Relaxed surfaces of TaSe2 (P-6m2)

Miller indices refer to the conventional cell with roughly a = 3.5 Å, c = 26.9 Å. A slab's termination, or an adsorbate's site, needn't be the most stable one. Unless it was free, the lattice is the bulk crystal's, which may come from another functional.

A (0001) slab with H added as an adsorbate (1 H, 24 Se and 12 Ta atoms), relaxed in RPBE with the first 27 atoms held:
37
Lattice="0 5.961 0 -5.1624 2.9805 0 0 0 37.2974" pbc="T T F"
Se -1.721 0.993 6.163
Se -3.442 3.974 6.163
Se 0 3.974 6.163
Ta 0 0 7.864
Ta -1.721 2.98 7.864
Ta -3.442 5.961 7.864
Se -1.721 0.993 9.563
Se -3.442 3.974 9.563
Se 0 3.974 9.563
Se 0 0 12.563
Se -1.721 2.98 12.563
Se -3.442 5.961 12.563
Ta -3.442 1.987 14.246
Ta 0 1.987 14.246
Ta -1.721 4.967 14.246
Se 0 0 15.929
Se -1.721 2.98 15.929
Se -3.442 5.961 15.929
Se -1.721 0.993 18.929
Se -3.442 3.974 18.929
Se 0 3.974 18.929
Ta 0 0 20.614
Ta -1.721 2.98 20.614
Ta -3.442 5.961 20.614
Se -1.721 0.993 22.292
Se -3.442 3.974 22.292
Se 0 3.974 22.292
Se -4.906 4.83 27.447
Se -1.489 4.834 27.448
Se -3.194 7.794 27.447
Ta -1.469 2.842 29.131
Ta -4.916 8.792 29.131
Ta -3.205 5.824 29.183
Se -3.197 1.936 30.867
Se -4.996 4.781 30.867
Se -1.412 4.789 30.862
H -3.257 5.855 31.003

A (0001) slab with H added as an adsorbate (1 H, 24 Se and 12 Ta atoms), relaxed in RPBE with the first 27 atoms held:
37
Lattice="0 5.961 0 -5.1624 2.9805 0 0 0 37.2974" pbc="T T F"
Se -3.442 1.987 6.162
Se 0 1.987 6.162
Se -1.721 4.967 6.162
Ta 0 0 7.868
Ta -1.721 2.98 7.868
Ta -3.442 5.961 7.868
Se -3.442 1.987 9.563
Se 0 1.987 9.563
Se -1.721 4.967 9.563
Se -1.721 0.993 12.506
Se -3.442 3.974 12.506
Se 0 3.974 12.506
Ta 0 0 14.183
Ta -1.721 2.98 14.183
Ta -3.442 5.961 14.183
Se -1.721 0.993 15.869
Se -3.442 3.974 15.869
Se 0 3.974 15.869
Se 0 0 18.868
Se -1.721 2.98 18.868
Se -3.442 5.961 18.868
Ta -3.442 1.987 20.552
Ta 0 1.987 20.552
Ta -1.721 4.967 20.552
Se 0 0 22.235
Se -1.721 2.98 22.235
Se -3.442 5.961 22.235
Se -1.681 0.97 27.423
Se -3.442 4.02 27.423
Se -0.04 3.951 27.423
H -3.442 1.987 29.137
Ta -5.111 2.951 29.139
Ta -1.772 2.951 29.139
Ta -3.442 6.021 29.139
Se -1.683 0.972 30.857
Se -3.442 4.017 30.857
Se -0.037 3.952 30.857

A (0001) slab (24 Se and 12 Ta atoms), relaxed in RPBE with the first 27 atoms held:
36
Lattice="0 5.961 0 -5.1624 2.9805 0 0 0 37.2974" pbc="T T F"
Se -1.721 0.993 6.163
Se -3.442 3.974 6.163
Se 0 3.974 6.163
Ta 0 0 7.864
Ta -1.721 2.98 7.864
Ta -3.442 5.961 7.864
Se -1.721 0.993 9.563
Se -3.442 3.974 9.563
Se 0 3.974 9.563
Se 0 0 12.563
Se -1.721 2.98 12.563
Se -3.442 5.961 12.563
Ta -3.442 1.987 14.246
Ta 0 1.987 14.246
Ta -1.721 4.967 14.246
Se 0 0 15.929
Se -1.721 2.98 15.929
Se -3.442 5.961 15.929
Se -1.721 0.993 18.929
Se -3.442 3.974 18.929
Se 0 3.974 18.929
Ta 0 0 20.614
Ta -1.721 2.98 20.614
Ta -3.442 5.961 20.614
Se -1.721 0.993 22.292
Se -3.442 3.974 22.292
Se 0 3.974 22.292
Se -3.736 3.032 27.389
Se -0.291 3.026 27.389
Se -2.018 6.006 27.389
Ta -0.306 1.035 29.086
Ta -2.004 4.015 29.086
Ta -3.735 7.015 29.086
Se -3.736 3.031 30.783
Se -0.291 3.026 30.784
Se -2.019 6.006 30.784

A (0001) slab with N added as an adsorbate (1 N, 32 Se and 16 Ta atoms), relaxed in r2SCAN with the first 24 atoms held:
49
Lattice="6.8831 0 0 -3.4416 5.961 0 0 0 37.2477" pbc="T T F"
Se 0 1.987 5.814
Se 3.442 1.987 5.814
Se -1.721 4.967 5.814
Se 1.721 4.967 5.814
Ta 0 0 7.483
Ta 3.442 0 7.483
Ta -1.721 2.98 7.483
Ta 1.721 2.98 7.483
Se 0 1.987 9.145
Se 3.442 1.987 9.145
Se -1.721 4.967 9.145
Se 1.721 4.967 9.145
Se 1.721 0.993 12.507
Se 5.162 0.993 12.507
Se 0 3.974 12.507
Se 3.442 3.974 12.507
Ta 0 0 14.161
Ta 3.442 0 14.161
Ta -1.721 2.98 14.161
Ta 1.721 2.98 14.161
Se 1.721 0.993 15.823
Se 5.162 0.993 15.823
Se 0 3.974 15.823
Se 3.442 3.974 15.823
Se 0 0.019 19.157
Se 3.442 0.011 19.214
Se -1.714 3.017 19.245
Se 1.714 3.017 19.245
Ta 0 1.933 20.879
Ta 3.442 1.981 20.881
Ta -1.768 5.051 20.879
Ta 1.768 5.051 20.879
Se 3.442 0.011 22.547
Se -1.713 3.017 22.516
Se 1.713 3.017 22.516
Se 0 0.019 22.601
Se 0 3.995 25.912
Se 1.743 1.028 25.958
Se 5.14 1.028 25.958
Se 3.442 3.969 25.958
Ta 0 0.021 27.564
Ta -1.658 3.039 27.621
Ta 1.658 3.039 27.621
Ta 0 5.909 27.621
Se 0 3.995 29.343
Se 1.803 1.063 29.35
Se 5.08 1.063 29.35
Se 3.442 3.9 29.35
N 0 0.022 29.622

A (0001) slab with N added as an adsorbate (1 N, 32 Se and 16 Ta atoms), relaxed in r2SCAN with the first 24 atoms held:
49
Lattice="6.8831 0 0 -3.4416 5.961 0 0 0 37.2477" pbc="T T F"
Se 0 1.987 5.814
Se 3.442 1.987 5.814
Se -1.721 4.967 5.814
Se 1.721 4.967 5.814
Ta 0 0 7.483
Ta 3.442 0 7.483
Ta -1.721 2.98 7.483
Ta 1.721 2.98 7.483
Se 0 1.987 9.145
Se 3.442 1.987 9.145
Se -1.721 4.967 9.145
Se 1.721 4.967 9.145
Se 1.721 0.993 12.507
Se 5.162 0.993 12.507
Se 0 3.974 12.507
Se 3.442 3.974 12.507
Ta 0 0 14.161
Ta 3.442 0 14.161
Ta -1.721 2.98 14.161
Ta 1.721 2.98 14.161
Se 1.721 0.993 15.823
Se 5.162 0.993 15.823
Se 0 3.974 15.823
Se 3.442 3.974 15.823
Se 0 0.016 19.212
Se -1.707 2.973 19.212
Se 1.707 2.973 19.212
Se 3.442 0 19.303
Ta 0 1.987 20.891
Ta 3.442 2.077 20.899
Ta -1.799 4.922 20.899
Ta 1.799 4.922 20.899
Se 3.442 0 22.504
Se 0 0.018 22.583
Se -1.705 2.971 22.583
Se 1.705 2.971 22.583
Se 1.783 0.958 25.888
Se 5.1 0.958 25.888
Se 0 4.046 25.888
Se 3.442 3.974 25.899
Ta 3.442 0 27.595
N 0 1.987 27.6
Ta 1.749 2.997 27.606
Ta 5.134 2.997 27.606
Ta 3.442 5.928 27.606
Se 1.787 0.955 29.312
Se 5.096 0.955 29.312
Se 3.442 3.974 29.32
Se 0 4.05 29.312

A (0001) slab (8 Se and 4 Ta atoms), relaxed in r2SCAN+rVV10 with the first 6 atoms held:
12
Lattice="3.4512 0 0 -1.7256 2.9889 0 0 0 37.5602" pbc="T T F"
Se 1.726 0.996 13.863
Ta 0 0 15.52
Se 1.726 0.996 17.183
Se 0 0 20.325
Ta 0 1.993 21.987
Se 0 0 23.648
Se 0 1.993 7.434
Ta 0 0 9.1
Se 0 1.993 10.755
Se 1.726 0.996 26.816
Ta 0 0 28.475
Se 1.726 0.996 30.137
